Relaxed structures from a DFT study of Cr on Ge's site in Ge (Fd-3m)

They can include metastable forms and reference structures, such as a clean host or a free molecule. Learned potentials proposed many of the starting structures, and made any amorphous part.

A periodic cell (CrGe255, charge -2, net moment 4 μB), relaxed in r2SCAN:
256
Lattice="-11.3521 11.3521 11.3521 11.3521 -11.3521 11.3521 11.3521 11.3521 -11.3521" pbc="T T T"
Ge 11.308 11.364 -8.552
Ge 12.77 7.096 -7.097
Ge 9.94 9.928 -7.101
Ge 8.512 5.672 -5.673
Ge 14.186 5.677 -5.678
Ge 5.671 8.51 -5.673
Ge 11.346 8.509 -5.676
Ge 8.512 11.35 -5.69
Ge 7.094 4.257 -4.254
Ge 12.771 4.257 -4.255
Ge 9.935 7.091 -4.255
Ge 15.604 7.097 -4.258
Ge 7.097 9.936 -4.264
Ge 4.252 12.773 -4.255
Ge 4.259 18.442 -4.258
Ge 18.442 4.249 -4.249
Ge 4.254 7.093 -4.25
Ge 8.511 2.836 -2.835
Ge 14.192 2.84 -2.835
Ge 5.673 5.671 -2.83
Ge 11.351 5.674 -2.834
Ge 2.832 8.512 -2.83
Ge 8.515 8.516 -2.841
Ge 5.677 11.354 -2.841
Ge 2.836 14.19 -2.834
Ge 7.09 1.418 -1.416
Ge 12.772 1.42 -1.416
Ge 18.458 1.415 -1.416
Ge 4.245 4.261 -1.416
Ge 9.931 4.257 -1.416
Ge 15.613 4.259 -1.416
Ge 1.423 7.084 -1.416
Ge 7.097 7.1 -1.421
Ge 12.77 7.1 -1.42
Ge 4.261 9.935 -1.421
Ge 9.936 9.939 -1.424
Ge 1.418 12.77 -1.416
Ge 7.1 12.774 -1.424
Ge 4.261 15.609 -1.42
Ge 1.42 18.451 -1.416
Ge 1.443 1.395 -1.327
Ge 14.191 -0.004 0.002
Cr -0.001 2.838 0
Ge 5.667 2.838 0.001
Ge 11.351 2.838 0.001
Ge 17.036 2.838 0.001
Ge 2.885 5.724 0.025
Ge 8.512 5.68 0.002
Ge 14.191 5.68 -0.001
Ge -0.001 8.505 0.001
Ge 5.707 8.546 0.002
Ge 11.351 8.519 0.001
Ge 2.841 11.351 0.002
Ge 8.529 11.368 -0.001
Ge -0.001 14.19 0.001
Ge 5.681 14.19 0.001
Ge 2.841 17.029 -0.001
Ge -0.001 19.875 0.001
Ge 21.26 1.395 1.328
Ge 1.443 4.281 1.328
Ge 1.423 -1.408 1.417
Ge 7.097 -1.424 1.422
Ge 4.245 1.415 1.417
Ge 9.931 1.42 1.417
Ge 15.613 1.418 1.417
Ge 7.09 4.259 1.417
Ge 12.772 4.257 1.417
Ge 4.299 7.138 1.417
Ge 9.933 7.1 1.421
Ge 1.42 9.929 1.417
Ge 7.117 9.956 1.42
Ge -1.419 12.77 1.417
Ge 4.261 12.771 1.421
Ge 1.418 15.611 1.417
Ge 8.515 -2.84 2.842
Ge 14.183 -2.848 2.846
Ge 19.857 -2.842 2.841
Ge 5.673 0.005 2.832
Ge 11.351 0.002 2.835
Ge 17.024 -0.008 2.841
Ge 8.511 2.84 2.836
Ge 14.192 2.836 2.836
Ge 19.877 2.795 2.8
Ge 2.826 2.881 2.8
Ge 0.043 5.665 2.8
Ge 5.679 5.684 2.841
Ge 11.352 5.674 2.835
Ge 17.03 5.671 2.832
Ge -2.833 8.512 2.832
Ge 2.846 8.518 2.841
Ge 8.52 8.524 2.846
Ge 0.002 11.35 2.836
Ge 5.685 11.358 2.846
Ge -2.837 14.19 2.835
Ge 2.836 14.191 2.835
Ge -0.003 17.031 2.836
Ge 2.832 19.868 2.832
Ge 1.409 1.428 4.205
Ge -1.411 4.248 4.205
Ge 7.097 -4.259 4.265
Ge 12.769 -4.264 4.273
Ge 4.254 -1.417 4.251
Ge 9.935 -1.415 4.256
Ge 15.604 -1.421 4.259
Ge 7.094 1.419 4.255
Ge 12.771 1.42 4.256
Ge 18.442 1.427 4.251
Ge 4.261 4.249 4.251
Ge 9.932 4.257 4.256
Ge 15.609 4.257 4.255
Ge 1.41 7.1 4.251
Ge 7.099 7.097 4.259
Ge 12.768 7.091 4.256
Ge -1.419 9.933 4.255
Ge 4.258 9.938 4.259
Ge 9.934 9.94 4.273
Ge -4.254 12.773 4.256
Ge 1.418 12.771 4.256
Ge 7.101 12.772 4.273
Ge -1.419 15.61 4.256
Ge 4.252 15.607 4.256
Ge -4.26 18.442 4.259
Ge 2.823 0.015 5.647
Ge -0.001 2.838 5.646
Ge -2.824 5.661 5.647
Ge 8.512 -5.674 5.692
Ge 14.175 -5.691 5.706
Ge 5.671 -2.834 5.675
Ge 11.346 -2.833 5.677
Ge 8.512 0.004 5.674
Ge 14.186 -0.001 5.679
Ge 5.68 2.844 5.676
Ge 11.351 2.838 5.677
Ge 17.023 2.832 5.676
Ge 2.839 5.678 5.662
Ge 8.517 5.677 5.679
Ge 14.191 5.672 5.674
Ge -5.673 8.51 5.675
Ge 0.005 8.519 5.676
Ge 5.68 8.518 5.679
Ge 11.357 8.509 5.677
Ge -2.835 11.351 5.674
Ge 2.839 11.356 5.679
Ge 8.528 11.367 5.706
Ge -5.672 14.184 5.677
Ge -0.001 14.19 5.677
Ge 5.671 14.196 5.677
Ge 12.762 -7.104 7.148
Ge 9.94 -4.252 7.103
Ge 1.417 -1.412 7.08
Ge 7.092 -1.414 7.094
Ge 12.77 -1.42 7.098
Ge -1.417 1.422 7.076
Ge 4.25 1.42 7.08
Ge 9.933 1.419 7.097
Ge -4.251 4.256 7.08
Ge 1.416 4.255 7.076
Ge 7.099 4.255 7.098
Ge 12.77 4.258 7.097
Ge -1.418 7.088 7.08
Ge 4.254 7.093 7.088
Ge 9.933 7.096 7.098
Ge -4.253 9.931 7.094
Ge 1.416 9.937 7.098
Ge 7.097 9.935 7.103
Ge 12.763 9.928 7.103
Ge -7.091 12.779 7.103
Ge -1.42 12.772 7.097
Ge 4.257 12.771 7.098
Ge 5.672 -5.668 8.513
Ge 2.831 -2.828 8.508
Ge 8.505 -2.834 8.513
Ge -0.002 0.004 8.502
Ge 5.666 0.006 8.508
Ge 11.349 -0.002 8.517
Ge -2.834 2.837 8.502
Ge 2.833 2.84 8.502
Ge 8.515 2.839 8.518
Ge -5.667 5.67 8.508
Ge 0.001 5.672 8.502
Ge 5.674 5.675 8.511
Ge 11.354 5.678 8.517
Ge -8.507 8.511 8.513
Ge -2.833 8.504 8.508
Ge 2.836 8.512 8.511
Ge 8.519 8.516 8.522
Ge -5.673 11.344 8.513
Ge 0 11.354 8.518
Ge 5.678 11.357 8.522
Ge 8.525 -8.471 8.553
Ge 11.308 -5.688 8.553
Ge -8.526 14.147 8.553
Ge 7.052 -4.214 9.937
Ge 4.234 -1.396 9.933
Ge 9.931 -1.423 9.936
Ge 1.411 1.426 9.927
Ge 7.09 1.419 9.932
Ge -1.412 4.25 9.927
Ge 4.251 4.254 9.928
Ge 9.933 4.259 9.936
Ge -4.235 7.073 9.933
Ge 1.415 7.09 9.928
Ge 7.09 7.093 9.931
Ge -7.053 9.89 9.937
Ge -1.419 9.928 9.932
Ge 4.254 9.928 9.931
Ge 9.928 9.944 9.937
Ge 9.908 -7.071 10.026
Ge 8.466 -5.628 11.329
Ge -8.467 11.305 11.329
Ge 5.644 -2.806 11.351
Ge 2.822 0.016 11.354
Ge 8.51 -0.001 11.351
Ge -0.001 2.838 11.353
Ge 5.67 2.838 11.353
Ge -2.823 5.661 11.354
Ge 2.822 5.661 11.351
Ge 8.51 5.677 11.354
Ge -5.645 8.483 11.351
Ge -0.001 8.509 11.353
Ge 5.644 8.483 11.354
Ge -2.84 11.348 11.351
Ge 8.466 11.305 11.377
Ge 7.106 -7.091 12.769
Ge 4.254 -4.252 12.774
Ge 9.928 -4.268 12.769
Ge 1.415 -1.413 12.777
Ge 7.09 -1.417 12.774
Ge -1.412 1.426 12.778
Ge 4.251 1.422 12.777
Ge 1.411 4.25 12.779
Ge -4.252 4.254 12.777
Ge 7.09 4.257 12.773
Ge -7.091 7.093 12.774
Ge -1.416 7.09 12.777
Ge 4.234 7.073 12.773
Ge 9.931 7.099 12.769
Ge 1.418 9.928 12.773
Ge 7.052 9.89 12.769
Ge 2.836 -2.836 14.194
Ge 0.001 0.004 14.203
Ge 5.674 0.002 14.194
Ge -2.834 2.84 14.203
Ge 2.833 2.837 14.203
Ge -5.675 5.675 14.194
Ge -0.002 5.672 14.203
Ge 5.666 5.67 14.198
Ge 7.097 -4.259 15.603
Ge 4.254 -1.417 15.617
Ge 1.416 1.422 15.629
Ge -1.417 4.255 15.629
Ge 4.25 4.256 15.626
Ge 2.839 -0.002 17.044
Ge -0.001 2.838 17.06
Ge -1.411 1.428 18.5
Ge 0.043 0.012 19.905
